Relaxed structures from a DFT study of a single Ir adatom at an A step (with a square microfacet), with Ge in every second site of its edge, of Ir(111)

They can include metastable forms and reference structures, such as a clean host or a free molecule. Learned potentials proposed many of the starting structures, and made any amorphous part.

A clean slab (Ge2Ir78), relaxed in r2SCAN+rVV10 with the first 40 atoms held:
80
Lattice="10.8442 0 0 0 11.1779 0 0 0 24.3" pbc="T T F"
Ir 0 1.315 2
Ir 2.711 1.315 2
Ir 5.422 1.315 2
Ir 8.133 1.315 2
Ir 1.356 10.192 2.465
Ir 4.067 10.192 2.465
Ir 6.778 10.192 2.465
Ir 9.489 10.192 2.465
Ir 0 7.89 2.93
Ir 2.711 7.89 2.93
Ir 5.422 7.89 2.93
Ir 8.133 7.89 2.93
Ir 1.356 5.589 3.395
Ir 4.067 5.589 3.395
Ir 6.778 5.589 3.395
Ir 9.489 5.589 3.395
Ir 0 3.288 3.86
Ir 2.711 3.288 3.86
Ir 5.422 3.288 3.86
Ir 8.133 3.288 3.86
Ir 1.356 0.986 4.325
Ir 4.067 0.986 4.325
Ir 6.778 0.986 4.325
Ir 9.489 0.986 4.325
Ir 0 9.863 4.79
Ir 2.711 9.863 4.79
Ir 5.422 9.863 4.79
Ir 8.133 9.863 4.79
Ir 1.356 7.562 5.255
Ir 4.067 7.562 5.255
Ir 6.778 7.562 5.255
Ir 9.489 7.562 5.255
Ir 0 5.26 5.719
Ir 2.711 5.26 5.719
Ir 5.422 5.26 5.719
Ir 8.133 5.26 5.719
Ir 1.356 2.959 6.184
Ir 4.067 2.959 6.184
Ir 6.778 2.959 6.184
Ir 9.489 2.959 6.184
Ir 2.712 0.667 6.64
Ir 5.421 0.667 6.64
Ir 8.134 0.667 6.64
Ir 10.843 0.667 6.64
Ir 4.067 9.547 7.071
Ir 9.489 9.547 7.071
Ir 1.356 9.551 7.067
Ir 6.778 9.551 7.067
Ir 2.713 7.26 7.553
Ir 5.421 7.26 7.553
Ir 8.135 7.26 7.553
Ir 10.843 7.26 7.553
Ir 1.356 4.942 7.989
Ir 4.067 4.949 7.997
Ir 6.778 4.942 7.989
Ir 9.489 4.949 7.997
Ir 0.002 2.615 8.477
Ir 2.709 2.615 8.477
Ir 5.424 2.615 8.477
Ir 8.131 2.615 8.477
Ir 1.356 0.301 9.032
Ir 4.067 0.313 8.997
Ir 6.778 0.301 9.032
Ir 9.489 0.313 8.997
Ir 0.012 9.216 9.357
Ir 2.699 9.216 9.357
Ir 5.434 9.216 9.357
Ir 8.121 9.216 9.357
Ir 1.356 6.916 9.83
Ir 4.067 6.911 9.84
Ir 6.778 6.916 9.83
Ir 9.489 6.911 9.84
Ir 0.012 4.678 10.266
Ir 2.699 4.678 10.266
Ir 5.434 4.678 10.266
Ir 8.121 4.678 10.266
Ir 1.356 2.416 10.703
Ir 6.778 2.416 10.703
Ge 4.067 2.372 10.762
Ge 9.489 2.372 10.762

A clean slab (Ge2Ir78), relaxed in PBEsol with the first 40 atoms held:
80
Lattice="10.834 0 0 0 11.1674 0 0 0 24.2772" pbc="T T F"
Ir 0 1.314 1.998
Ir 2.708 1.314 1.998
Ir 5.417 1.314 1.998
Ir 8.125 1.314 1.998
Ir 1.354 10.182 2.463
Ir 4.063 10.182 2.463
Ir 6.771 10.182 2.463
Ir 9.48 10.182 2.463
Ir 0 7.883 2.927
Ir 2.708 7.883 2.927
Ir 5.417 7.883 2.927
Ir 8.125 7.883 2.927
Ir 1.354 5.584 3.392
Ir 4.063 5.584 3.392
Ir 6.771 5.584 3.392
Ir 9.48 5.584 3.392
Ir 0 3.284 3.856
Ir 2.708 3.284 3.856
Ir 5.417 3.284 3.856
Ir 8.125 3.284 3.856
Ir 1.354 0.985 4.321
Ir 4.063 0.985 4.321
Ir 6.771 0.985 4.321
Ir 9.48 0.985 4.321
Ir 0 9.854 4.785
Ir 2.708 9.854 4.785
Ir 5.417 9.854 4.785
Ir 8.125 9.854 4.785
Ir 1.354 7.554 5.25
Ir 4.063 7.554 5.25
Ir 6.771 7.554 5.25
Ir 9.48 7.554 5.25
Ir 0 5.255 5.714
Ir 2.708 5.255 5.714
Ir 5.417 5.255 5.714
Ir 8.125 5.255 5.714
Ir 1.354 2.956 6.179
Ir 4.063 2.956 6.179
Ir 6.771 2.956 6.179
Ir 9.48 2.956 6.179
Ir 0 0.666 6.633
Ir 2.709 0.666 6.633
Ir 5.417 0.666 6.633
Ir 8.126 0.666 6.633
Ir 1.354 9.541 7.063
Ir 4.063 9.538 7.068
Ir 6.771 9.541 7.063
Ir 9.48 9.538 7.068
Ir -0.001 7.251 7.543
Ir 2.71 7.251 7.543
Ir 5.416 7.251 7.543
Ir 8.127 7.251 7.543
Ir 1.354 4.937 7.982
Ir 4.063 4.943 7.992
Ir 6.771 4.937 7.982
Ir 9.48 4.943 7.992
Ir 0.001 2.615 8.467
Ir 2.707 2.615 8.467
Ir 5.418 2.615 8.467
Ir 8.124 2.615 8.467
Ir 1.354 0.306 9.02
Ir 4.063 0.312 8.981
Ir 6.771 0.306 9.02
Ir 9.48 0.312 8.981
Ir 0.011 9.206 9.348
Ir 2.697 9.206 9.348
Ir 5.428 9.206 9.348
Ir 8.114 9.206 9.348
Ir 1.354 6.912 9.818
Ir 4.063 6.907 9.828
Ir 6.771 6.912 9.818
Ir 9.48 6.907 9.828
Ir 0.012 4.676 10.256
Ir 2.696 4.676 10.256
Ir 5.429 4.676 10.256
Ir 8.114 4.676 10.256
Ir 1.354 2.419 10.691
Ir 6.771 2.419 10.691
Ge 4.063 2.374 10.764
Ge 9.48 2.374 10.764

A clean slab (Ge2Ir78), relaxed in RPBE with the first 40 atoms held:
80
Lattice="10.9924 0 0 0 11.3307 0 0 0 24.6322" pbc="T T F"
Ir 0 1.333 2.027
Ir 2.748 1.333 2.027
Ir 5.496 1.333 2.027
Ir 8.244 1.333 2.027
Ir 1.374 10.331 2.499
Ir 4.122 10.331 2.499
Ir 6.87 10.331 2.499
Ir 9.618 10.331 2.499
Ir 0 7.998 2.97
Ir 2.748 7.998 2.97
Ir 5.496 7.998 2.97
Ir 8.244 7.998 2.97
Ir 1.374 5.665 3.441
Ir 4.122 5.665 3.441
Ir 6.87 5.665 3.441
Ir 9.618 5.665 3.441
Ir 0 3.333 3.913
Ir 2.748 3.333 3.913
Ir 5.496 3.333 3.913
Ir 8.244 3.333 3.913
Ir 1.374 1 4.384
Ir 4.122 1 4.384
Ir 6.87 1 4.384
Ir 9.618 1 4.384
Ir 0 9.998 4.855
Ir 2.748 9.998 4.855
Ir 5.496 9.998 4.855
Ir 8.244 9.998 4.855
Ir 1.374 7.665 5.326
Ir 4.122 7.665 5.326
Ir 6.87 7.665 5.326
Ir 9.618 7.665 5.326
Ir 0 5.332 5.798
Ir 2.748 5.332 5.798
Ir 5.496 5.332 5.798
Ir 8.244 5.332 5.798
Ir 1.374 2.999 6.269
Ir 4.122 2.999 6.269
Ir 6.87 2.999 6.269
Ir 9.618 2.999 6.269
Ir -0.001 0.677 6.726
Ir 2.749 0.677 6.726
Ir 5.496 0.677 6.726
Ir 8.245 0.677 6.726
Ir 1.374 9.682 7.16
Ir 4.122 9.678 7.164
Ir 6.87 9.682 7.16
Ir 9.618 9.678 7.164
Ir 2.75 7.358 7.651
Ir 5.495 7.358 7.651
Ir 8.246 7.358 7.651
Ir 10.991 7.358 7.651
Ir 1.374 5.009 8.095
Ir 4.122 5.014 8.105
Ir 6.87 5.009 8.095
Ir 9.618 5.014 8.105
Ir 0.001 2.649 8.592
Ir 2.747 2.649 8.592
Ir 5.497 2.649 8.592
Ir 8.243 2.649 8.592
Ir 4.122 0.314 9.109
Ir 9.618 0.314 9.109
Ir 1.374 0.307 9.152
Ir 6.87 0.307 9.152
Ir 0.012 9.342 9.48
Ir 2.736 9.342 9.48
Ir 5.508 9.342 9.48
Ir 8.232 9.342 9.48
Ir 1.374 7.016 9.959
Ir 4.122 7.008 9.969
Ir 6.87 7.016 9.959
Ir 9.618 7.008 9.969
Ir 0.013 4.75 10.403
Ir 2.735 4.75 10.403
Ir 5.51 4.75 10.403
Ir 8.231 4.75 10.403
Ge 4.122 2.411 10.936
Ge 9.618 2.411 10.936
Ir 1.374 2.461 10.85
Ir 6.87 2.461 10.85
